Relaxed surfaces of Li4Ir7As6 (Im-3m)

Miller indices refer to the conventional cell with roughly a = 8.0 Å. A slab's termination, or an adsorbate's site, needn't be the most stable one. Unless it was free, the lattice is the bulk crystal's, which may come from another functional.

A (211) slab (24 As, 28 Ir and 16 Li atoms), relaxed in r2SCAN:
68
Lattice="6.924 0 0 0 11.3069 0 0 0 27.3761" pbc="T T F"
Li 5.673 2.61 7.291
As 6.079 11.247 7.495
As 1.437 3.777 7.768
As 1.418 7.545 7.821
Ir 1.162 1.417 8.173
Ir 1.227 9.925 8.235
Li 3.577 0.04 8.459
Ir 3.331 2.841 8.84
Li 3.242 5.658 8.768
Ir 0.134 5.666 8.912
Ir 3.318 8.486 8.881
Ir 5.765 1.407 9.607
Ir 5.756 9.888 9.571
As 5.458 3.925 9.73
As 5.468 7.411 9.693
As 0.856 0.025 10.101
Li 1.065 2.943 10.431
Li 1.071 8.39 10.456
As 1.458 5.656 10.866
As 3.761 1.737 11.017
As 3.776 9.593 11.031
Ir 3.478 4.245 11.231
Ir 3.477 7.076 11.229
Ir 5.761 2.831 12.046
Li 5.784 5.666 11.971
Ir 5.755 8.475 12.041
Ir 2.315 0.008 12.082
Li 5.77 11.302 12.052
Ir 1.153 4.243 12.879
Ir 1.159 7.078 12.874
As 0.866 1.766 13.076
As 0.869 9.552 13.074
As 3.193 5.656 13.275
Li 3.46 2.829 13.684
Li 3.464 8.482 13.692
As 3.731 0.003 14.102
As 6.055 3.898 14.302
As 6.058 7.419 14.3
Ir 5.765 1.425 14.502
Ir 5.771 9.896 14.497
Ir 1.169 2.822 15.336
Li 1.154 5.649 15.324
Ir 4.609 5.661 15.294
Ir 1.163 8.484 15.331
Li 1.14 0.012 15.406
Ir 3.447 1.423 16.147
Ir 3.446 9.898 16.145
As 3.148 3.939 16.345
As 3.163 7.39 16.359
As 5.467 0.003 16.511
Li 5.853 2.737 16.92
Li 5.859 8.596 16.945
As 6.068 5.678 17.275
As 1.466 9.579 17.647
As 1.456 1.758 17.683
Ir 1.168 4.234 17.805
Ir 1.159 7.06 17.769
Ir 6.791 0.013 18.464
Ir 3.606 2.832 18.495
Ir 3.593 8.494 18.536
Li 3.682 0.005 18.609
Li 3.347 5.693 18.917
Ir 5.697 4.272 19.141
Ir 5.762 7.071 19.203
As 5.506 1.892 19.556
As 5.487 9.431 19.608
As 0.845 5.594 19.882
Li 1.251 8.263 20.086

A (211) slab (24 As, 28 Ir and 16 Li atoms), relaxed in r2SCAN with the first 24 atoms held:
68
Lattice="6.924 0 0 0 11.3069 0 0 0 26.9762" pbc="T T F"
Ir 3.462 4.24 11.24
Ir 3.462 7.067 11.24
Ir 2.308 0 12.056
Li 5.77 0 12.056
Ir 5.77 2.827 12.056
Li 5.77 5.653 12.056
Ir 5.77 8.48 12.056
Ir 1.154 4.24 12.872
Ir 1.154 7.067 12.872
As 0.871 1.76 13.072
As 0.871 9.547 13.072
As 3.179 5.653 13.288
Li 3.462 2.827 13.688
Li 3.462 8.48 13.688
As 3.745 0 14.088
As 6.053 3.894 14.304
As 6.053 7.413 14.304
Ir 5.77 1.413 14.504
Ir 5.77 9.894 14.504
Li 1.154 0 15.32
Ir 1.154 2.827 15.32
Li 1.154 5.653 15.32
Ir 4.616 5.653 15.32
Ir 1.154 8.48 15.32
Li 5.723 2.666 7.335
Li 5.723 8.641 7.335
As 6.117 0 7.465
As 1.448 3.79 7.782
As 1.448 7.517 7.782
Ir 1.161 1.45 8.18
Ir 1.161 9.857 8.18
Li 3.541 0 8.438
Ir 3.348 2.844 8.847
Li 3.255 5.653 8.795
Ir 3.348 8.463 8.847
Ir 0.126 5.653 8.904
Ir 5.758 1.402 9.618
Ir 5.758 9.905 9.618
As 5.465 3.929 9.762
As 5.465 7.378 9.762
As 0.885 0 10.061
Li 1.07 2.926 10.441
Li 1.07 8.381 10.441
As 1.447 5.653 10.864
As 3.759 1.731 11.018
As 3.759 9.576 11.018
Ir 3.44 1.42 16.134
Ir 3.44 9.887 16.134
As 3.144 3.925 16.343
As 3.144 7.382 16.343
As 5.458 0 16.513
Li 5.847 2.726 16.928
Li 5.847 8.581 16.928
As 6.092 5.653 17.269
As 1.454 1.75 17.676
As 1.454 9.557 17.676
Ir 1.163 4.226 17.815
Ir 1.163 7.081 17.815
Ir 6.778 0 18.46
Ir 3.601 2.821 18.494
Ir 3.601 8.486 18.494
Li 3.647 0 18.615
Li 3.331 5.653 18.879
Ir 5.713 4.269 19.161
Ir 5.713 7.038 19.161
As 5.491 1.883 19.561
As 5.491 9.424 19.561
As 0.847 5.653 19.864

A (110) slab (12 As, 14 Ir and 8 Li atoms), relaxed in r2SCAN with the first 15 atoms held:
34
Lattice="6.924 0 0 -2.308 6.5281 0 0 0 24.2136" pbc="T T F"
Ir 5.77 0.816 9.987
Ir -1.154 5.712 9.987
Li 3.462 0 11.4
As 0.871 1.232 11.4
Li -1.154 3.264 11.4
Ir 2.308 3.264 11.4
As 3.745 5.296 11.4
Ir 5.77 0.816 12.813
Ir -1.154 5.712 12.813
As 3.745 2.248 13.16
As 0.871 4.28 13.16
Ir 3.462 0 14.227
Li 1.154 1.632 14.227
Ir -1.154 3.264 14.227
Li 3.462 4.896 14.227
As 5.496 1.01 7.403
As -0.88 5.518 7.403
Ir 3.299 2.563 7.543
Ir 1.317 3.965 7.543
Ir 3.462 0 8.417
Ir -1.154 3.264 8.417
Li 1.025 1.45 8.482
Li 3.591 5.078 8.482
As 3.801 2.208 9.767
As 0.815 4.32 9.767
As 5.446 1.045 15.291
As -0.83 5.483 15.291
Ir 3.456 2.452 15.708
Ir 1.16 4.076 15.708
Ir 0 0 16.791
Li 3.462 0 16.949
As 1.393 1.969 16.929
Li -1.154 3.264 16.949
As 3.224 4.559 16.929

A (111) slab (30 As, 35 Ir and 20 Li atoms), relaxed in r2SCAN with the first 31 atoms held:
85
Lattice="11.3069 0 0 5.6535 9.7921 0 0 0 24.9888" pbc="T T F"
Li 0 0 10.622
Ir 2.827 0 10.622
Li 5.653 0 10.622
Ir 8.48 0 10.622
Ir 1.413 2.448 10.622
Ir 9.894 2.448 10.622
Li 2.827 4.896 10.622
Li 8.48 4.896 10.622
Ir 4.24 7.344 10.622
Ir 7.067 7.344 10.622
As 3.894 2.248 10.905
As 7.413 2.248 10.905
As 5.653 5.296 10.905
Ir 11.307 6.528 11.776
As 1.76 1.016 12.647
As 9.547 1.016 12.647
As 5.653 7.76 12.647
Ir 4.24 0.816 12.93
Ir 7.067 0.816 12.93
Ir 2.827 3.264 12.93
Li 5.653 3.264 12.93
Ir 8.48 3.264 12.93
Li 11.307 3.264 12.93
Ir 4.24 5.712 12.93
Ir 7.067 5.712 12.93
Li 8.48 8.16 12.93
Li 14.134 8.16 12.93
As 9.547 5.512 13.213
As 13.067 5.512 13.213
As 11.307 8.56 13.213
Ir 0 0 14.084
Ir 0 0 7.542
As 5.653 1.127 7.938
As 3.802 4.333 7.938
As 7.504 4.333 7.938
Li 11.307 6.528 7.911
Li 2.933 1.693 8.358
Li 8.374 1.693 8.358
Ir 9.809 4.106 8.449
Ir 12.805 4.106 8.449
Li 5.653 6.406 8.358
Ir 8.461 6.441 8.449
Ir 14.153 6.441 8.449
Ir 9.959 9.036 8.449
Ir 12.655 9.036 8.449
As 11.307 2.115 8.528
As 7.485 8.735 8.528
As 15.129 8.735 8.528
Ir 5.653 3.264 9.426
As 11.307 4.524 10.322
As 9.571 7.53 10.322
As 13.042 7.53 10.322
As 5.653 1.245 14.973
As 3.905 4.274 14.973
As 7.402 4.274 14.973
Li 2.951 1.704 15.222
Li 8.356 1.704 15.222
Ir 9.902 4.06 15.225
Ir 12.711 4.06 15.225
Li 5.653 6.385 15.222
Ir 8.467 6.546 15.225
Ir 14.147 6.546 15.225
Ir 9.872 8.978 15.225
Ir 12.742 8.978 15.225
As 11.307 2.008 15.495
Li 11.307 6.528 15.463
As 7.393 8.788 15.495
As 15.221 8.788 15.495
Ir 5.653 3.264 16.408
Ir 2.823 0.075 17.365
Ir 8.483 0.075 17.365
Ir 1.476 2.408 17.365
Ir 9.831 2.408 17.365
As 11.307 4.431 17.383
Ir 4.306 7.31 17.365
Ir 7.001 7.31 17.365
As 9.491 7.577 17.383
As 13.123 7.577 17.383
Li 5.653 0.056 17.526
Li 2.876 4.868 17.526
Li 8.431 4.868 17.526
Li 0 0 17.835
As 3.781 2.183 17.934
As 7.525 2.183 17.934
As 5.653 5.426 17.934

A (321) slab (30 As, 35 Ir and 20 Li atoms), relaxed in r2SCAN with the first 33 atoms held:
85
Lattice="6.924 0 0 -2.308 17.2716 0 0 0 25.8107" pbc="T T F"
As 6.053 0.686 10.91
Ir 1.154 8.944 11.041
Ir -1.154 13.262 11.041
As 3.745 4.551 11.434
Ir 5.77 3.084 11.575
Li 3.462 7.402 11.575
Ir 1.154 11.72 11.575
Li -1.154 16.038 11.575
Ir 2.308 16.038 11.575
As 3.179 10.253 11.717
Ir 1.154 1.542 12.109
Ir 5.77 5.86 12.109
As 0.871 14.118 12.24
As -0.871 8.334 12.382
Li 1.154 4.318 12.644
Li 3.462 12.954 12.644
As 3.179 0.302 12.905
As -0.871 11.789 13.047
Ir 3.462 2.776 13.178
Ir 1.154 7.094 13.178
As 3.745 15.654 13.57
Li 5.77 1.234 13.712
Ir 3.462 5.552 13.712
Li 1.154 9.869 13.712
Ir 4.616 9.869 13.712
Ir -1.154 14.187 13.712
As 5.487 4.085 13.854
Ir 1.154 12.645 14.246
Ir -1.154 16.963 14.246
As 3.179 7.95 14.377
As 1.437 2.165 14.519
Li 5.77 6.785 14.78
Li 1.154 15.421 14.78
As -0.802 17.092 7.081
Ir 1.297 15.386 7.706
Li 3.632 16.922 7.945
Ir 3.563 0.849 8.058
As 3.741 3.256 8.114
Ir 3.401 14.246 8.145
Li 1.122 8.055 8.555
As -1.492 12.546 8.601
Ir -1.176 15.114 8.578
As 3.798 6.912 8.772
Ir 5.659 2.15 8.978
As 1.505 10.654 9.17
Li 0.996 13.296 9.34
Ir 1.126 0.561 9.414
Li 5.634 4.909 9.426
Ir 2.433 4.865 9.518
Ir 3.488 9.126 9.604
As 0.853 16.472 9.703
As 0.859 3.012 10.016
Ir 5.678 7.641 10.013
Ir 3.419 12.039 9.969
Li -1.067 10.444 10.273
As 3.731 14.428 10.426
Li 3.379 1.987 10.522
As 0.874 6.428 10.713
As 3.153 11.339 15.043
As 1.478 5.571 15.266
Ir 3.442 13.86 15.253
Ir 3.456 0.938 15.374
As -0.845 9.476 15.638
Ir -0.102 3.688 15.748
Ir 1.167 8.006 15.833
Li -1.069 12.446 15.837
Li 3.608 3.718 15.857
Ir 3.454 16.657 15.906
As -1.476 15.217 15.962
Ir 3.612 6.466 16.321
As 5.5 1.749 16.434
Ir 1.178 10.749 16.386
As 1.498 13.171 16.702
Li 1.152 0.602 16.815
As 5.506 5.351 17.207
Li 3.362 9.128 17.244
As 1.383 16.591 17.226
Ir 5.789 7.734 17.272
Ir 3.63 12.025 17.35
Ir -1.226 10.495 17.74
Ir -0.027 14.662 17.698
Li 1.258 6.388 17.871
Li 3.536 14.696 17.874
As 0.844 9.069 18.21
As -1.38 12.789 18.544
